Relaxed point defects in Ga27As26N (P1)

Each is one defect in a periodic cell, named by the atoms that it adds and removes. Nearby atoms may have rearranged, and its site needn't be the most stable one. Unless it was free, the lattice is the bulk crystal's, which may come from another functional.

One interstitial As atom (As53Ga54N2, charge -3), loosely relaxed in r2SCAN:
109
Lattice="-13.7637 0.0011 0.0001 -5.7343 13.1321 0.0014 -1.1463 -5.314 -13.2642" pbc="T T T"
Ga -20.616 7.808 -13.259
Ga -13.783 7.814 -13.203
As -6.891 5.402 -12.88
As -13.772 5.386 -12.846
Ga -11.458 4.601 -12.749
Ga -18.339 4.666 -12.712
As -11.469 2.189 -12.378
As -4.596 2.241 -12.401
Ga -16.073 1.417 -12.281
Ga -9.136 1.402 -12.321
As -9.176 -0.985 -11.962
Ga -6.896 -1.777 -11.793
Ga -13.848 -1.743 -11.843
As -16.151 -0.978 -11.846
As -13.772 -4.168 -11.439
As -6.899 -4.191 -11.376
Ga -10.325 8.156 -11.273
Ga -17.176 8.279 -11.19
As -10.324 5.724 -10.894
As -17.219 5.817 -10.869
Ga -8.039 4.849 -10.772
Ga -14.968 4.908 -10.74
As -8.102 2.437 -10.381
As -14.996 2.468 -10.374
Ga -12.697 1.666 -10.295
Ga -5.8 1.733 -10.327
As -12.816 -0.723 -9.958
As -5.766 -0.675 -9.903
Ga -3.443 -1.319 -9.601
Ga -10.172 -0.917 -9.62
As -10.278 -3.529 -9.481
Ga -6.88 8.394 -9.352
As -9.15 9.304 -9.437
Ga -13.842 8.483 -9.271
As -6.854 5.976 -8.972
As -13.796 6.037 -8.937
Ga -11.508 5.113 -8.826
Ga -18.278 5.246 -8.73
Ga -9.314 1.199 -8.465
As -11.452 2.679 -8.452
As -4.62 2.779 -8.473
Ga -16.201 1.688 -8.324
Ga -14.444 -1.036 -8.066
N -2.557 -0.346 -8.064
Ga -6.895 -1.16 -7.778
N -8.666 -0.556 -7.672
As -12.57 9.521 -7.469
As -19.677 9.701 -7.548
Ga -10.3 8.681 -7.38
Ga -17.257 9.95 -7.42
As -11.447 -0.615 -7.203
As -17.267 6.669 -7.059
As -10.316 6.265 -7.025
Ga -8.05 5.373 -6.928
Ga -15.131 5.563 -6.93
As -8.15 2.924 -6.71
As -15.106 3.131 -6.581
Ga -12.802 2.414 -6.451
Ga -5.819 2.327 -6.393
Ga -3.324 -0.803 -6.222
As -13.385 0.063 -6.126
Ga -9.528 -0.936 -5.955
As -5.622 -0.074 -6.021
As -9.146 9.899 -5.602
Ga -6.901 8.984 -5.454
Ga -13.669 8.857 -5.399
As -15.843 9.844 -5.435
As -13.752 6.464 -5.07
As -6.884 6.564 -5.105
Ga -4.544 5.842 -5.038
Ga -11.444 5.727 -4.93
As -11.477 3.315 -4.585
As -4.634 3.435 -4.555
Ga -9.127 2.613 -4.523
Ga -2.349 2.612 -4.422
As -2.367 0.185 -4.112
As -8.998 0.257 -3.965
Ga -13.859 -0.638 -3.876
Ga -6.732 -0.601 -3.891
As -12.584 10.102 -3.566
As -5.702 10.085 -3.609
Ga -10.283 9.362 -3.477
Ga -17.132 9.342 -3.444
As -17.215 6.922 -3.113
As -10.316 6.93 -3.113
Ga -14.922 6.103 -2.966
Ga -8.015 6.132 -3
As -14.934 3.692 -2.559
As -8.061 3.73 -2.637
Ga -12.624 2.901 -2.484
Ga -5.771 2.936 -2.465
As -12.597 0.479 -2.118
Ga -10.28 -0.314 -1.967
Ga -3.451 -0.296 -1.972
As -5.712 0.521 -2.007
As -16.042 10.423 -1.557
As -9.154 10.425 -1.593
Ga -13.736 9.62 -1.464
Ga -6.843 9.633 -1.501
As -6.882 7.24 -1.155
As -13.764 7.204 -1.117
Ga -11.45 6.435 -0.994
Ga -4.582 6.458 -1.003
As -11.474 4.01 -0.649
As -4.608 4.038 -0.625
Ga -9.154 3.222 -0.517
Ga -2.337 3.217 -0.456
As -9.192 0.818 -0.095
As -2.276 0.798 -0.126

One interstitial As atom (As53Ga54N2, charge +2, atomic moments summing to 0.6 μB), loosely relaxed in r2SCAN:
109
Lattice="-13.7637 0.0011 0.0001 -5.7343 13.1321 0.0014 -1.1463 -5.314 -13.2642" pbc="T T T"
As -6.85 5.463 -12.984
As -13.804 5.437 -12.885
Ga -18.328 4.645 -12.786
Ga -11.501 4.695 -12.831
As -4.595 2.241 -12.374
As -11.484 2.29 -12.42
Ga -16.047 1.432 -12.255
Ga -9.237 1.424 -12.273
As -16.055 -0.946 -11.764
Ga -13.732 -1.738 -11.733
Ga -6.86 -1.732 -11.738
As -9.19 -0.952 -11.747
As -13.768 -4.173 -11.428
As -6.918 -4.156 -11.43
Ga -10.327 8.295 -11.353
Ga -17.202 8.18 -11.335
As -10.361 5.853 -11.002
Ga -8.014 5.052 -10.932
As -17.215 5.761 -10.937
Ga -14.957 4.88 -10.797
Ga -12.615 1.706 -10.365
As -14.925 2.463 -10.352
Ga -5.692 1.716 -10.255
As -8.068 2.443 -10.335
As -12.62 -0.665 -9.829
As -5.758 -0.674 -9.822
As -3.429 -3.778 -9.46
Ga -10.231 -1.423 -9.523
Ga -3.314 -1.289 -9.519
As -16.069 9.27 -9.453
Ga -13.788 8.446 -9.339
Ga -6.898 8.471 -9.338
As -13.856 6.031 -8.965
Ga -11.565 5.348 -8.888
As -6.844 6.02 -8.945
Ga -18.291 5.184 -8.834
As -9.177 4.076 -8.692
As -11.374 2.717 -8.452
As -4.491 2.757 -8.441
Ga -16.035 1.658 -8.28
Ga -9.146 1.311 -8.175
N -2.315 -0.368 -7.987
Ga -7.215 -1.162 -7.862
Ga -14.134 -1.028 -7.889
N -9.204 -0.656 -7.939
As -19.566 9.643 -7.521
As -12.68 9.559 -7.501
Ga -17.26 8.778 -7.395
Ga -10.347 8.819 -7.411
As -17.256 6.363 -6.985
As -10.351 6.387 -6.98
Ga -14.982 5.485 -6.875
Ga -7.978 5.636 -6.744
As -14.925 3.047 -6.539
As -8.046 3.059 -6.499
Ga -5.699 2.302 -6.39
Ga -3.326 -0.789 -6.256
Ga -12.609 2.333 -6.314
Ga -10.236 -0.924 -6.2
As -12.625 -0.099 -6.142
As -5.759 -0.112 -6.139
As -16.071 9.852 -5.579
As -9.175 9.945 -5.613
Ga -13.804 9 -5.421
Ga -6.906 9.101 -5.432
As -13.805 6.594 -5.044
Ga -4.583 5.834 -4.88
Ga -11.499 5.851 -4.887
As -6.855 6.709 -4.935
As -4.592 3.428 -4.528
As -11.473 3.452 -4.496
Ga -16.038 2.643 -4.395
Ga -9.207 2.613 -4.35
As -9.183 0.185 -4.218
As -2.298 0.222 -4.219
Ga -6.857 -0.579 -3.997
Ga -13.742 -0.54 -3.995
As -12.642 10.145 -3.603
As -5.742 10.188 -3.594
Ga -17.216 9.389 -3.466
Ga -10.33 9.414 -3.503
As -17.201 6.978 -3.072
As -10.327 6.994 -3.092
Ga -14.924 6.144 -2.927
Ga -8.056 6.157 -2.886
As -8.028 3.748 -2.523
As -14.925 3.75 -2.516
Ga -5.731 2.935 -2.429
Ga -12.626 2.965 -2.406
Ga -10.32 -0.27 -2.064
Ga -3.439 -0.253 -2.08
As -5.75 0.517 -2.12
As -12.613 0.551 -2.135
As -16.052 10.466 -1.622
As -9.182 10.486 -1.644
Ga -13.763 9.657 -1.495
Ga -6.903 9.659 -1.522
As -13.779 7.257 -1.094
As -6.876 7.262 -1.057
Ga -11.482 6.485 -0.996
Ga -4.577 6.461 -0.974
As -11.465 4.082 -0.576
As -4.593 4.059 -0.581
Ga -9.175 3.264 -0.4
Ga -2.292 3.273 -0.397
As -9.189 0.838 -0.182
As -2.289 0.849 -0.2
Ga -6.899 0.032 -0.013
Ga -13.753 0.074 -0.036

One interstitial As atom (As53Ga54N2, charge -2, atomic moments summing to 0.6 μB), loosely relaxed in r2SCAN:
109
Lattice="-13.7637 0.0011 0.0001 -5.7343 13.1321 0.0014 -1.1463 -5.314 -13.2642" pbc="T T T"
Ga -13.79 7.809 -13.216
As -13.777 5.384 -12.85
As -6.896 5.382 -12.867
Ga -11.467 4.601 -12.761
Ga -18.34 4.658 -12.723
As -11.487 2.188 -12.388
As -4.588 2.24 -12.404
Ga -16.063 1.406 -12.279
Ga -9.174 1.397 -12.294
Ga -13.873 -1.76 -11.859
As -16.162 -0.988 -11.86
Ga -6.891 -1.782 -11.795
As -9.179 -0.969 -11.84
As -13.788 -4.184 -11.448
As -6.903 -4.201 -11.389
Ga -10.327 8.154 -11.289
Ga -17.198 8.233 -11.236
As -10.331 5.718 -10.906
As -17.212 5.787 -10.877
Ga -8.055 4.857 -10.758
Ga -14.954 4.886 -10.741
As -14.969 2.444 -10.369
As -8.091 2.43 -10.373
Ga -12.678 1.603 -10.311
Ga -5.775 1.73 -10.329
As -12.795 -0.783 -9.984
As -5.74 -0.674 -9.938
Ga -3.425 -1.332 -9.613
As -10.279 -3.678 -9.463
Ga -10.105 -1.142 -9.471
Ga -6.896 8.389 -9.359
As -9.163 9.301 -9.447
Ga -13.806 8.421 -9.276
As -6.849 5.975 -8.97
As -13.764 5.984 -8.93
Ga -11.473 5.069 -8.83
Ga -18.27 5.252 -8.733
As -11.405 2.609 -8.456
As -4.597 2.785 -8.481
Ga -16.182 1.675 -8.327
Ga -9.091 1.55 -8.244
Ga -14.449 -1.057 -8.094
N -2.563 -0.355 -8.071
Ga -6.94 -1.096 -7.869
N -8.729 -0.391 -7.88
As -12.612 9.571 -7.49
As -19.698 9.681 -7.544
Ga -10.335 8.712 -7.394
Ga -17.278 9.83 -7.416
As -11.497 -0.667 -7.29
As -17.259 6.666 -7.052
As -10.342 6.285 -7.029
Ga -8.051 5.477 -6.912
Ga -15.121 5.551 -6.931
As -15.075 3.119 -6.588
As -8.054 3.043 -6.549
Ga -5.739 2.33 -6.38
Ga -12.772 2.372 -6.445
Ga -3.349 -0.807 -6.24
Ga -9.571 -0.846 -6.063
As -5.668 -0.081 -6.054
As -13.399 0.039 -6.137
As -9.169 9.905 -5.608
As -15.833 9.905 -5.46
Ga -13.681 8.874 -5.407
Ga -6.92 9.001 -5.437
As -13.761 6.478 -5.075
As -6.882 6.588 -5.066
Ga -4.541 5.855 -5.027
Ga -11.455 5.74 -4.928
As -11.484 3.325 -4.58
As -4.605 3.447 -4.538
Ga -9.144 2.635 -4.422
Ga -2.318 2.612 -4.423
As -2.384 0.184 -4.129
As -9.01 0.257 -4.016
Ga -13.874 -0.648 -3.88
Ga -6.746 -0.603 -3.908
As -12.594 10.107 -3.574
As -5.709 10.082 -3.595
Ga -17.124 9.372 -3.457
Ga -10.295 9.366 -3.481
As -17.209 6.946 -3.114
As -10.323 6.936 -3.113
Ga -14.922 6.111 -2.964
Ga -8.025 6.144 -2.966
As -14.928 3.701 -2.559
As -8.059 3.751 -2.556
Ga -12.627 2.896 -2.476
Ga -5.77 2.934 -2.462
As -12.615 0.473 -2.12
Ga -10.296 -0.306 -1.996
Ga -3.466 -0.303 -1.987
As -5.728 0.519 -2.025
As -16.039 10.436 -1.563
As -9.161 10.422 -1.599
Ga -13.74 9.626 -1.47
Ga -6.855 9.625 -1.487
As -13.769 7.213 -1.115
As -6.885 7.235 -1.115
Ga -11.462 6.432 -1.004
Ga -4.579 6.459 -1.004
As -11.483 4.011 -0.644
As -4.614 4.039 -0.631
Ga -2.345 3.211 -0.467
Ga -9.171 3.242 -0.431
As -9.195 0.822 -0.117
As -2.289 0.791 -0.144
Ga -5.725 13.103 0.001

One interstitial Ga atom (As52Ga55N2, charge +3), loosely relaxed in r2SCAN:
109
Lattice="-13.7637 0.0011 0.0001 -5.7343 13.1321 0.0014 -1.1463 -5.314 -13.2642" pbc="T T T"
As -13.752 5.422 -12.921
As -6.903 5.415 -12.874
Ga -18.361 4.669 -12.794
Ga -11.446 4.669 -12.791
Ga -16.145 1.358 -12.398
As -11.434 2.257 -12.435
As -4.617 2.261 -12.385
Ga -9.149 1.411 -12.281
As -9.171 -0.958 -11.763
Ga -13.717 -1.758 -11.734
Ga -6.849 -1.747 -11.737
As -16.045 -0.961 -11.737
As -13.775 -4.177 -11.422
As -6.869 -4.182 -11.446
Ga -17.199 8.217 -11.327
Ga -10.285 8.224 -11.315
As -10.288 5.793 -10.964
Ga -14.983 4.966 -10.882
As -17.243 5.787 -10.928
Ga -8.035 4.897 -10.763
Ga -12.568 1.637 -10.401
As -14.963 2.419 -10.375
As -8.073 2.457 -10.368
Ga -5.757 1.698 -10.296
As -12.622 -0.695 -9.808
As -5.75 -0.678 -9.829
Ga -10.181 -1.306 -9.516
Ga -3.342 -1.327 -9.506
Ga -13.77 8.597 -9.355
As -16.065 9.335 -9.44
As -9.147 9.33 -9.444
Ga -6.884 8.43 -9.327
As -13.757 6.039 -8.969
As -6.868 6.005 -8.956
Ga -11.331 5.293 -8.855
Ga -18.332 5.189 -8.839
Ga -13.757 3.573 -8.561
As -11.387 2.797 -8.459
As -4.569 2.758 -8.452
Ga -16.174 1.588 -8.259
Ga -9.043 1.599 -8.264
N -9.183 -0.397 -7.975
N -2.34 -0.41 -7.971
Ga -14.153 -1.056 -7.873
Ga -7.226 -1.058 -7.871
As -19.58 9.632 -7.512
As -12.666 9.626 -7.49
Ga -17.26 8.824 -7.384
Ga -10.337 8.818 -7.396
As -17.292 6.39 -7.008
As -10.329 6.401 -6.975
Ga -8.057 5.501 -6.903
Ga -15.025 5.592 -6.826
As -14.989 3.016 -6.485
As -8.083 3.059 -6.515
Ga -5.763 2.311 -6.372
Ga -12.583 2.273 -6.251
Ga -10.188 -0.806 -6.235
Ga -3.345 -0.821 -6.231
As -12.629 -0.128 -6.137
As -5.751 -0.098 -6.127
As -16.054 9.933 -5.603
As -9.163 9.927 -5.594
Ga -13.808 9.039 -5.426
Ga -6.914 9.022 -5.431
As -13.773 6.622 -5.03
As -6.915 6.607 -5.048
Ga -11.472 5.85 -4.902
Ga -4.614 5.855 -4.892
As -4.62 3.445 -4.53
As -11.445 3.454 -4.483
Ga -9.152 2.616 -4.366
As -9.174 0.2 -4.195
As -2.289 0.199 -4.208
Ga -2.374 2.611 -4.221
Ga -13.73 -0.58 -3.983
Ga -6.854 -0.575 -3.993
As -5.755 10.144 -3.594
As -12.631 10.151 -3.598
Ga -17.208 9.411 -3.491
Ga -10.323 9.407 -3.49
As -17.208 6.99 -3.093
As -10.318 6.987 -3.096
Ga -14.942 6.15 -2.947
Ga -8.04 6.142 -2.941
As -8.034 3.746 -2.509
As -14.9 3.76 -2.485
Ga -12.609 2.925 -2.403
Ga -5.743 2.938 -2.414
Ga -10.316 -0.28 -2.055
As -12.619 0.509 -2.111
As -5.736 0.518 -2.12
Ga -3.435 -0.27 -2.049
As -16.058 10.461 -1.62
As -9.167 10.466 -1.626
Ga -13.771 9.661 -1.506
Ga -6.877 9.655 -1.485
As -6.881 7.248 -1.108
As -13.757 7.253 -1.119
Ga -11.458 6.46 -1
Ga -4.586 6.466 -0.996
As -11.458 4.061 -0.573
As -4.58 4.06 -0.581
Ga -9.164 3.246 -0.392
Ga -2.292 3.253 -0.377
As -9.173 0.823 -0.174
As -2.281 0.832 -0.175
Ga -13.759 0.012 -0.002
Ga -6.885 0.026 -0.02

One interstitial Ga atom (As52Ga55N2, charge +1), loosely relaxed in r2SCAN:
109
Lattice="-13.7637 0.0011 0.0001 -5.7343 13.1321 0.0014 -1.1463 -5.314 -13.2642" pbc="T T T"
Ga -1.149 -5.305 -13.248
Ga -13.748 7.824 -13.22
As -13.77 5.41 -12.861
As -6.891 5.416 -12.866
Ga -18.347 4.659 -12.753
Ga -11.455 4.655 -12.765
As -11.461 2.246 -12.39
As -4.571 2.244 -12.396
Ga -16.041 1.431 -12.267
Ga -9.161 1.451 -12.274
As -16.05 -0.948 -11.768
As -9.15 -0.929 -11.784
Ga -6.842 -1.765 -11.73
Ga -13.732 -1.749 -11.735
As -13.77 -4.172 -11.413
As -6.874 -4.181 -11.394
Ga -10.299 8.202 -11.294
Ga -17.203 8.206 -11.246
As -17.187 5.774 -10.91
As -10.311 5.775 -10.917
Ga -14.928 4.888 -10.756
Ga -8.05 4.904 -10.76
As -14.945 2.457 -10.358
As -8.045 2.478 -10.384
Ga -12.629 1.731 -10.309
Ga -5.737 1.736 -10.313
As -5.724 -0.651 -9.858
As -12.621 -0.656 -9.846
Ga -10.195 -1.299 -9.574
Ga -3.317 -1.304 -9.527
As -16.023 9.348 -9.424
As -9.154 9.341 -9.437
Ga -13.77 8.412 -9.311
Ga -6.898 8.433 -9.324
As -6.857 6.01 -8.961
As -13.744 5.993 -8.949
Ga -18.316 5.188 -8.832
Ga -11.431 5.191 -8.834
As -11.411 2.755 -8.464
As -4.541 2.753 -8.452
Ga -16.08 1.669 -8.286
Ga -9.172 1.697 -8.331
N -9.153 -0.345 -8.091
N -2.328 -0.369 -7.992
Ga -14.149 -1.041 -7.915
Ga -7.221 -1.034 -7.932
As -19.577 9.643 -7.519
As -12.682 9.64 -7.527
Ga -17.267 8.796 -7.417
Ga -10.365 8.796 -7.403
As -17.228 6.371 -7.005
As -10.348 6.372 -7.008
Ga -14.951 5.486 -6.901
Ga -8.069 5.502 -6.915
As -8.076 3.058 -6.553
As -14.959 3.044 -6.528
Ga -10.127 -0.779 -6.389
Ga -5.767 2.325 -6.39
Ga -12.626 2.367 -6.386
Ga -3.367 -0.806 -6.285
As -5.774 -0.092 -6.155
As -12.685 -0.061 -6.143
As -16.04 9.872 -5.608
As -9.177 9.937 -5.616
Ga -6.931 9.02 -5.454
Ga -13.753 9.018 -5.44
As -13.792 6.603 -5.055
As -6.921 6.609 -5.058
Ga -11.481 5.848 -4.917
Ga -4.63 5.819 -4.939
As -11.471 3.441 -4.529
As -4.617 3.427 -4.545
Ga -16.072 2.67 -4.393
Ga -9.165 2.675 -4.41
As -9.143 0.244 -4.192
As -2.463 0.251 -4.204
Ga -11.421 -1.316 -4.018
Ga -6.83 -0.588 -3.998
Ga -13.955 -0.496 -3.99
As -12.628 10.145 -3.586
As -5.769 10.147 -3.601
Ga -10.316 9.405 -3.495
Ga -17.213 9.203 -3.443
As -17.211 6.833 -3.064
As -10.321 6.983 -3.101
Ga -14.89 6.115 -2.939
Ga -8.045 6.144 -2.948
As -14.912 3.724 -2.512
As -8.037 3.744 -2.519
Ga -5.738 2.941 -2.433
Ga -12.607 2.956 -2.428
As -12.628 0.532 -2.105
As -5.785 0.52 -2.087
Ga -3.491 -0.273 -2.017
Ga -10.227 -0.194 -1.907
As -16.048 10.456 -1.607
As -9.181 10.464 -1.617
Ga -13.745 9.65 -1.474
Ga -6.884 9.659 -1.468
As -13.763 7.243 -1.103
As -6.882 7.246 -1.112
Ga -11.454 6.482 -0.99
Ga -4.597 6.436 -0.946
As -4.584 4.03 -0.574
As -11.464 4.07 -0.579
Ga -2.281 3.246 -0.387
Ga -9.165 3.291 -0.39
As -2.296 0.822 -0.165
As -9.135 0.883 -0.049

One interstitial Ga atom (As52Ga55N2, charge +2, atomic moments summing to 0.7 μB), loosely relaxed in r2SCAN:
109
Lattice="-13.7637 0.0011 0.0001 -5.7343 13.1321 0.0014 -1.1463 -5.314 -13.2642" pbc="T T T"
Ga -13.731 7.821 -13.234
Ga -6.899 7.823 -13.235
As -13.774 5.412 -12.859
As -6.899 5.416 -12.861
Ga -11.459 4.65 -12.764
Ga -18.363 4.659 -12.74
As -11.461 2.244 -12.387
As -4.571 2.248 -12.393
Ga -16.043 1.431 -12.261
Ga -9.163 1.449 -12.274
As -16.05 -0.948 -11.767
As -9.153 -0.932 -11.788
Ga -6.841 -1.758 -11.732
Ga -13.735 -1.749 -11.731
As -13.776 -4.173 -11.413
As -6.879 -4.176 -11.399
Ga -17.212 8.199 -11.25
Ga -10.307 8.199 -11.291
As -17.187 5.771 -10.911
As -10.314 5.771 -10.919
Ga -14.928 4.887 -10.754
Ga -8.055 4.902 -10.755
As -14.946 2.457 -10.357
As -8.046 2.477 -10.385
Ga -12.633 1.732 -10.307
Ga -5.737 1.74 -10.31
As -5.721 -0.647 -9.859
As -12.624 -0.653 -9.837
Ga -10.195 -1.301 -9.578
Ga -3.316 -1.306 -9.529
As -16.021 9.346 -9.429
As -9.162 9.341 -9.439
Ga -13.767 8.412 -9.312
Ga -6.914 8.416 -9.328
As -13.744 5.994 -8.951
As -6.86 6 -8.955
Ga -18.319 5.187 -8.833
Ga -11.434 5.191 -8.834
As -11.413 2.753 -8.462
As -4.536 2.752 -8.451
Ga -16.078 1.664 -8.287
Ga -9.171 1.703 -8.334
N -9.145 -0.343 -8.099
N -2.326 -0.374 -7.99
Ga -14.157 -1.065 -7.916
Ga -7.211 -1.032 -7.934
As -19.585 9.631 -7.527
As -12.689 9.643 -7.519
Ga -17.279 8.797 -7.425
Ga -10.369 8.792 -7.402
As -17.226 6.373 -7.008
As -10.35 6.37 -7.008
Ga -14.949 5.485 -6.907
Ga -8.074 5.495 -6.908
As -14.954 3.039 -6.532
As -8.075 3.048 -6.545
Ga -10.112 -0.761 -6.418
Ga -5.76 2.329 -6.388
Ga -12.621 2.374 -6.377
Ga -3.358 -0.815 -6.284
As -12.633 -0.076 -6.155
As -5.769 -0.088 -6.149
As -16.042 9.921 -5.624
As -9.182 9.934 -5.612
Ga -6.941 9.009 -5.469
Ga -13.75 9.023 -5.424
As -13.8 6.607 -5.059
As -6.92 6.605 -5.055
Ga -4.627 5.82 -4.948
Ga -11.484 5.864 -4.918
As -4.606 3.425 -4.543
As -11.478 3.455 -4.527
Ga -16.059 2.675 -4.395
Ga -9.182 2.685 -4.407
As -9.166 0.231 -4.216
As -2.431 0.247 -4.209
Ga -11.399 -1.309 -4.048
Ga -6.828 -0.603 -3.997
Ga -13.929 -0.523 -3.962
As -12.623 10.14 -3.579
As -5.776 10.134 -3.6
Ga -10.308 9.4 -3.489
Ga -17.229 9.221 -3.419
As -17.206 6.847 -3.076
As -10.322 6.982 -3.098
Ga -14.882 6.125 -2.938
Ga -8.047 6.142 -2.948
As -14.914 3.731 -2.509
As -8.035 3.74 -2.523
Ga -5.733 2.947 -2.436
Ga -12.607 2.976 -2.428
As -12.632 0.538 -2.097
As -5.774 0.526 -2.105
Ga -3.477 -0.279 -2.019
Ga -10.26 -0.209 -1.882
As -16.051 10.452 -1.599
As -9.178 10.462 -1.613
Ga -13.735 9.646 -1.471
Ga -6.888 9.654 -1.455
As -13.766 7.244 -1.095
As -6.884 7.243 -1.113
Ga -11.456 6.487 -0.988
Ga -4.596 6.45 -0.947
As -4.585 4.04 -0.578
As -11.464 4.073 -0.574
Ga -9.166 3.297 -0.398
Ga -2.285 3.251 -0.385
As -2.304 0.827 -0.162
As -9.125 0.882 -0.061

N in place of one Ga atom (As52Ga53N3, charge +2), loosely relaxed in r2SCAN:
108
Lattice="-13.7637 0.0011 0.0001 -5.7343 13.1321 0.0014 -1.1463 -5.314 -13.2642" pbc="T T T"
As -6.875 5.421 -12.864
As -13.809 5.459 -12.858
Ga -11.526 4.643 -12.832
Ga -18.321 4.67 -12.766
As -11.617 2.105 -12.631
As -4.505 2.249 -12.432
Ga -9.19 1.387 -12.347
Ga -15.957 1.394 -12.248
As -9.17 -0.96 -11.757
Ga -6.84 -1.76 -11.735
Ga -13.745 -1.659 -11.73
As -16.083 -0.967 -11.745
As -13.76 -4.115 -11.457
As -6.9 -4.179 -11.412
Ga -17.201 8.23 -11.302
Ga -10.337 8.157 -11.319
As -10.343 5.704 -10.92
As -17.202 5.801 -10.912
Ga -8.055 4.889 -10.768
Ga -14.945 4.911 -10.746
Ga -12.687 1.683 -10.368
Ga -5.741 1.711 -10.363
As -8.099 2.45 -10.421
As -14.967 2.474 -10.335
As -12.634 -0.667 -9.807
As -5.759 -0.661 -9.838
Ga -10.202 -1.306 -9.506
Ga -3.353 -1.327 -9.49
As -16.049 9.343 -9.431
As -9.181 9.305 -9.443
Ga -13.785 8.436 -9.314
Ga -6.9 8.458 -9.339
As -6.879 6.022 -8.965
As -13.761 6.012 -8.936
Ga -18.337 5.198 -8.837
Ga -11.451 5.192 -8.794
As -11.412 2.741 -8.539
As -4.576 2.754 -8.482
Ga -16.122 1.644 -8.272
Ga -9.182 1.661 -8.309
N -9.2 -0.368 -7.99
N -2.351 -0.396 -7.964
Ga -14.162 -1.048 -7.861
Ga -7.25 -1.034 -7.88
As -19.59 9.636 -7.51
As -12.687 9.639 -7.516
Ga -17.263 8.812 -7.389
Ga -10.37 8.794 -7.378
As -17.281 6.386 -6.993
Ga -15.004 5.488 -6.908
Ga -8.062 5.508 -6.889
As -10.347 6.378 -6.936
As -14.983 3.047 -6.552
As -8.075 3.059 -6.559
Ga -12.667 2.309 -6.461
Ga -5.762 2.332 -6.393
Ga -10.208 -0.796 -6.258
Ga -3.346 -0.82 -6.213
As -12.635 -0.092 -6.144
As -5.753 -0.087 -6.132
As -16.055 9.939 -5.609
As -9.185 9.879 -5.552
Ga -13.808 9.025 -5.453
Ga -6.909 9.041 -5.411
As -13.809 6.605 -5.073
As -6.95 6.628 -4.995
Ga -11.538 5.801 -4.853
Ga -4.596 5.852 -4.862
As -11.479 3.396 -4.594
As -4.596 3.435 -4.543
Ga -16.061 2.628 -4.409
Ga -9.166 2.63 -4.42
As -9.169 0.208 -4.218
As -2.288 0.205 -4.193
Ga -6.85 -0.561 -4
Ga -13.713 -0.525 -3.985
As -12.645 10.154 -3.611
As -5.728 10.182 -3.579
Ga -17.182 9.421 -3.484
Ga -10.364 9.391 -3.404
As -17.128 6.998 -3.064
Ga -14.831 6.1 -2.942
Ga -8.064 6.118 -2.855
As -10.47 6.894 -2.828
Ga -12.619 3.011 -2.482
As -14.938 3.717 -2.513
As -8.027 3.722 -2.539
Ga -5.715 2.935 -2.442
Ga -10.276 -0.283 -2.064
Ga -3.436 -0.264 -2.057
As -5.743 0.519 -2.114
As -12.577 0.56 -2.087
As -16.007 10.427 -1.601
As -9.156 10.474 -1.602
Ga -13.67 9.646 -1.478
Ga -6.854 9.673 -1.478
As -13.457 7.143 -1.081
As -6.837 7.26 -1.107
N -11.466 6.465 -0.981
Ga -4.53 6.463 -0.989
As -4.583 4.053 -0.585
As -11.476 4.361 -0.641
Ga -2.296 3.232 -0.381
Ga -9.164 3.346 -0.418
As -2.291 0.807 -0.16
As -9.223 0.891 -0.174
Ga -13.75 0.025 -0.003
Ga -6.908 0.078 -0.008
